Relaxed structures: P-3m1 Ge2Sb2Te5(0001) on Cmcm KCuO2(010)

6 cells of Ge2Sb2Te5(0001) on 4 of KCuO2(010), with [11-20] along [100]; the film is strained by +1.4% and −1.9% in the plane and +0.5% along its normal. The learned potential PET-MAD placed the film on the substrate, for up to three pairs of terminations. DFT then relaxed up to 6 Å on each side of the interface, with the rest of the substrate held and the rest of the film rigid, and the same atoms of each slab alone.

The interface (32 Cu, 24 Ge, 32 K, 64 O, 24 Sb and 60 Te atoms), relaxed in r2SCAN+rVV10:
236
Lattice="4.301 0 0 0 21.6253 0 0 0 71.68" pbc="T T F"
K 2.156 1.352 7.604
K 2.156 6.758 7.604
K 2.156 12.165 7.604
K 2.156 17.571 7.604
O 0.006 0.027 8.519
O 0.005 2.677 8.52
O 0.006 5.434 8.519
O 0.005 8.083 8.52
O 0.006 10.84 8.519
O 0.005 13.489 8.52
O 0.006 16.246 8.519
O 0.005 18.896 8.52
Cu 0.003 4.055 9.7
Cu 0.003 9.462 9.7
Cu 0.003 14.868 9.7
Cu 0.003 20.274 9.7
Cu 0.003 1.351 9.772
Cu 0.003 6.758 9.772
Cu 0.003 12.164 9.772
Cu 0.003 17.57 9.772
O 4.3 2.732 10.952
O 0.001 5.377 10.953
O 4.3 8.139 10.952
O 0.001 10.783 10.953
O 4.3 13.545 10.952
O 0.001 16.189 10.953
O 4.3 18.951 10.952
O 0.001 21.596 10.953
K 2.156 4.053 12.038
K 2.156 9.459 12.038
K 2.156 14.865 12.038
K 2.156 20.272 12.038
K 0 1.352 13.203
K 0 6.758 13.203
K 0 12.164 13.203
K 0 17.57 13.203
O 2.151 0.025 14.293
O 2.151 2.678 14.293
O 2.151 5.432 14.293
O 2.151 8.084 14.293
O 2.151 10.838 14.293
O 2.151 13.49 14.293
O 2.151 16.244 14.293
O 2.151 18.897 14.293
Cu 2.151 1.352 15.546
Cu 2.151 4.055 15.487
Cu 2.151 6.758 15.546
Cu 2.151 9.461 15.487
Cu 2.151 12.164 15.546
Cu 2.151 14.867 15.487
Cu 2.151 17.57 15.546
Cu 2.151 20.274 15.487
O 2.151 2.729 16.74
O 2.151 5.381 16.74
O 2.151 8.135 16.74
O 2.151 10.787 16.74
O 2.151 13.541 16.74
O 2.151 16.193 16.74
O 2.151 18.948 16.74
O 2.151 21.6 16.74
K 0 4.055 17.83
K 0 9.461 17.83
K 0 14.867 17.83
K 0 20.274 17.83
K 2.151 1.352 18.998
K 2.151 6.758 18.998
K 2.151 12.164 18.998
K 2.151 17.57 18.998
O 0 0.025 20.089
O 0 2.678 20.089
O 0 5.432 20.089
O 0 8.084 20.089
O 0 10.838 20.089
O 0 13.49 20.089
O 0 16.244 20.089
O 0 18.897 20.089
Cu 0 1.352 21.342
Cu 0 4.055 21.282
Cu 0 6.758 21.342
Cu 0 9.461 21.282
Cu 0 12.164 21.342
Cu 0 14.867 21.282
Cu 0 17.57 21.342
Cu 0 20.274 21.282
O 0 2.729 22.535
O 0 5.381 22.535
O 0 8.135 22.535
O 0 10.787 22.535
O 0 13.541 22.535
O 0 16.193 22.535
O 0 18.948 22.535
O 0 21.6 22.535
K 2.151 4.055 23.626
K 2.151 9.461 23.626
K 2.151 14.867 23.626
K 2.151 20.274 23.626
K 4.244 1.352 24.785
K 0.009 6.758 24.79
K 0.044 12.162 24.787
K 4.29 17.571 24.789
O 2.089 0.029 25.874
O 2.095 2.673 25.873
O 2.129 5.438 25.879
O 2.193 8.078 25.882
O 2.202 10.841 25.878
O 2.196 13.485 25.877
O 2.172 16.249 25.88
O 2.107 18.89 25.879
Cu 2.06 1.351 27.124
Cu 2.07 4.054 27.053
Cu 2.154 6.757 27.134
Cu 2.225 9.46 27.058
Cu 2.221 12.164 27.129
Cu 2.212 14.867 27.057
Cu 2.135 17.57 27.134
Cu 2.058 20.273 27.054
O 2.025 2.73 28.3
O 2.061 5.372 28.305
O 2.229 8.14 28.308
O 2.252 10.784 28.306
O 2.245 13.544 28.304
O 2.214 16.187 28.306
O 2.047 18.954 28.305
O 2.018 21.597 28.3
K 4.183 4.019 29.254
K 0.103 9.491 29.265
K 0.092 14.84 29.26
K 4.173 20.308 29.255
Te 3.174 1.317 32.359
Te 3.131 8.502 32.446
Te 1.005 12.13 32.362
Te 1.052 4.94 32.46
Te 3.13 15.749 32.453
Te 1.047 19.313 32.452
Sb 0.977 0.135 34.095
Sb 3.164 3.71 34.14
Sb 3.131 10.946 34.094
Sb 0.942 14.524 34.141
Sb 0.95 7.342 34.186
Sb 3.158 18.151 34.185
Te 1.024 2.575 36.145
Te 3.155 6.168 36.141
Te 1.005 9.797 36.133
Te 3.154 13.386 36.146
Te 1.019 16.982 36.142
Te 3.175 20.609 36.131
Ge 3.106 1.403 37.834
Ge 0.956 5.007 37.834
Ge 3.106 8.612 37.834
Ge 0.956 12.216 37.834
Ge 3.106 15.82 37.834
Ge 0.956 19.424 37.834
Te 1.006 0.198 39.562
Te 3.157 3.802 39.562
Te 1.006 7.407 39.562
Te 3.157 11.011 39.562
Te 1.006 14.615 39.562
Te 3.157 18.219 39.562
Ge 0.954 2.609 41.29
Ge 3.104 6.213 41.29
Ge 0.954 9.818 41.29
Ge 3.104 13.422 41.29
Ge 0.954 17.026 41.29
Ge 3.104 20.63 41.29
Te 3.148 1.413 42.956
Te 0.998 5.017 42.956
Te 3.148 8.621 42.956
Te 0.998 12.226 42.956
Te 3.148 15.83 42.956
Te 0.998 19.434 42.956
Sb 0.966 0.223 44.994
Sb 3.117 3.827 44.994
Sb 0.966 7.432 44.994
Sb 3.117 11.036 44.994
Sb 0.966 14.64 44.994
Sb 3.117 18.244 44.994
Te 0.994 2.641 46.7
Te 3.145 6.246 46.7
Te 0.994 9.85 46.7
Te 3.145 13.454 46.7
Te 0.994 17.058 46.7
Te 3.145 20.663 46.7
Te 3.145 1.357 49.839
Te 0.995 4.962 49.839
Te 3.145 8.566 49.839
Te 0.995 12.17 49.839
Te 3.145 15.774 49.839
Te 0.995 19.378 49.839
Sb 0.969 0.181 51.548
Sb 3.119 3.785 51.548
Sb 0.969 7.39 51.548
Sb 3.119 10.994 51.548
Sb 0.969 14.598 51.548
Sb 3.119 18.202 51.548
Te 1 2.584 53.587
Te 3.15 6.188 53.587
Te 1 9.792 53.587
Te 3.15 13.396 53.587
Te 1 17 53.587
Te 3.15 20.605 53.587
Ge 3.106 1.403 55.255
Ge 0.956 5.007 55.255
Ge 3.106 8.612 55.255
Ge 0.956 12.216 55.255
Ge 3.106 15.82 55.255
Ge 0.956 19.424 55.255
Te 1.006 0.198 56.984
Te 3.157 3.802 56.984
Te 1.006 7.407 56.984
Te 3.157 11.011 56.984
Te 1.006 14.615 56.984
Te 3.157 18.219 56.984
Ge 0.954 2.609 58.712
Ge 3.104 6.213 58.712
Ge 0.954 9.818 58.712
Ge 3.104 13.422 58.712
Ge 0.954 17.026 58.712
Ge 3.104 20.63 58.712
Te 3.153 1.439 60.375
Te 1.003 5.043 60.375
Te 3.153 8.648 60.375
Te 1.003 12.252 60.375
Te 3.153 15.856 60.375
Te 1.003 19.46 60.375
Sb 0.971 0.271 62.394
Sb 3.122 3.875 62.394
Sb 0.971 7.479 62.394
Sb 3.122 11.083 62.394
Sb 0.971 14.687 62.394
Sb 3.122 18.292 62.394
Te 1.003 2.698 64.101
Te 3.154 6.302 64.101
Te 1.003 9.907 64.101
Te 3.154 13.511 64.101
Te 1.003 17.115 64.101
Te 3.154 20.719 64.101

The strained slab of P-3m1 Ge2Sb2Te5(0001) alone (24 Ge, 24 Sb and 60 Te atoms), relaxed in r2SCAN+rVV10:
108
Lattice="4.301 0 0 0 21.6253 0 0 0 44.8" pbc="T T F"
Te 3.167 1.317 6.556
Te 1.017 4.92 6.556
Te 3.167 8.526 6.557
Te 1.018 12.131 6.555
Te 3.167 15.734 6.555
Te 1.017 19.337 6.556
Sb 0.979 0.126 8.268
Sb 3.13 3.73 8.268
Sb 0.979 7.333 8.268
Sb 3.13 10.94 8.268
Sb 0.979 14.544 8.268
Sb 3.129 18.147 8.269
Te 1.018 2.579 10.282
Te 3.168 6.183 10.282
Te 1.018 9.787 10.281
Te 3.168 13.392 10.282
Te 1.018 16.996 10.282
Te 3.168 20.601 10.281
Ge 3.112 1.408 11.965
Ge 0.961 5.012 11.965
Ge 3.112 8.616 11.965
Ge 0.961 12.22 11.965
Ge 3.112 15.825 11.965
Ge 0.961 19.429 11.965
Te 1.012 0.203 13.694
Te 3.163 3.807 13.694
Te 1.012 7.411 13.694
Te 3.163 11.015 13.694
Te 1.012 14.62 13.694
Te 3.163 18.224 13.694
Ge 0.959 2.614 15.422
Ge 3.11 6.218 15.422
Ge 0.959 9.822 15.422
Ge 3.11 13.427 15.422
Ge 0.959 17.031 15.422
Ge 3.11 20.635 15.422
Te 3.154 1.418 17.087
Te 1.004 5.022 17.087
Te 3.154 8.626 17.087
Te 1.004 12.23 17.087
Te 3.154 15.835 17.087
Te 1.004 19.439 17.087
Sb 0.972 0.228 19.125
Sb 3.123 3.832 19.125
Sb 0.972 7.436 19.125
Sb 3.123 11.041 19.125
Sb 0.972 14.645 19.125
Sb 3.123 18.249 19.125
Te 1 2.646 20.831
Te 3.151 6.25 20.831
Te 1 9.855 20.831
Te 3.151 13.459 20.831
Te 1 17.063 20.831
Te 3.151 20.667 20.831
Te 3.151 1.362 23.97
Te 1.001 4.966 23.97
Te 3.151 8.57 23.97
Te 1.001 12.175 23.97
Te 3.151 15.779 23.97
Te 1.001 19.383 23.97
Sb 0.975 0.186 25.679
Sb 3.125 3.79 25.679
Sb 0.975 7.394 25.679
Sb 3.125 10.998 25.679
Sb 0.975 14.603 25.679
Sb 3.125 18.207 25.679
Te 1.006 2.588 27.719
Te 3.156 6.193 27.719
Te 1.006 9.797 27.719
Te 3.156 13.401 27.719
Te 1.006 17.005 27.719
Te 3.156 20.609 27.719
Ge 3.112 1.408 29.387
Ge 0.961 5.012 29.387
Ge 3.112 8.616 29.387
Ge 0.961 12.22 29.387
Ge 3.112 15.825 29.387
Ge 0.961 19.429 29.387
Te 1.012 0.203 31.115
Te 3.163 3.807 31.115
Te 1.012 7.411 31.115
Te 3.163 11.015 31.115
Te 1.012 14.62 31.115
Te 3.163 18.224 31.115
Ge 0.959 2.614 32.843
Ge 3.11 6.218 32.843
Ge 0.959 9.822 32.843
Ge 3.11 13.427 32.843
Ge 0.959 17.031 32.843
Ge 3.11 20.635 32.843
Te 3.159 1.444 34.506
Te 1.008 5.048 34.506
Te 3.159 8.652 34.506
Te 1.008 12.257 34.506
Te 3.159 15.861 34.506
Te 1.008 19.465 34.506
Sb 0.977 0.275 36.525
Sb 3.128 3.879 36.525
Sb 0.977 7.484 36.525
Sb 3.128 11.088 36.525
Sb 0.977 14.692 36.525
Sb 3.128 18.296 36.525
Te 1.009 2.703 38.232
Te 3.16 6.307 38.232
Te 1.009 9.911 38.232
Te 3.16 13.515 38.232
Te 1.009 17.12 38.232
Te 3.16 20.724 38.232
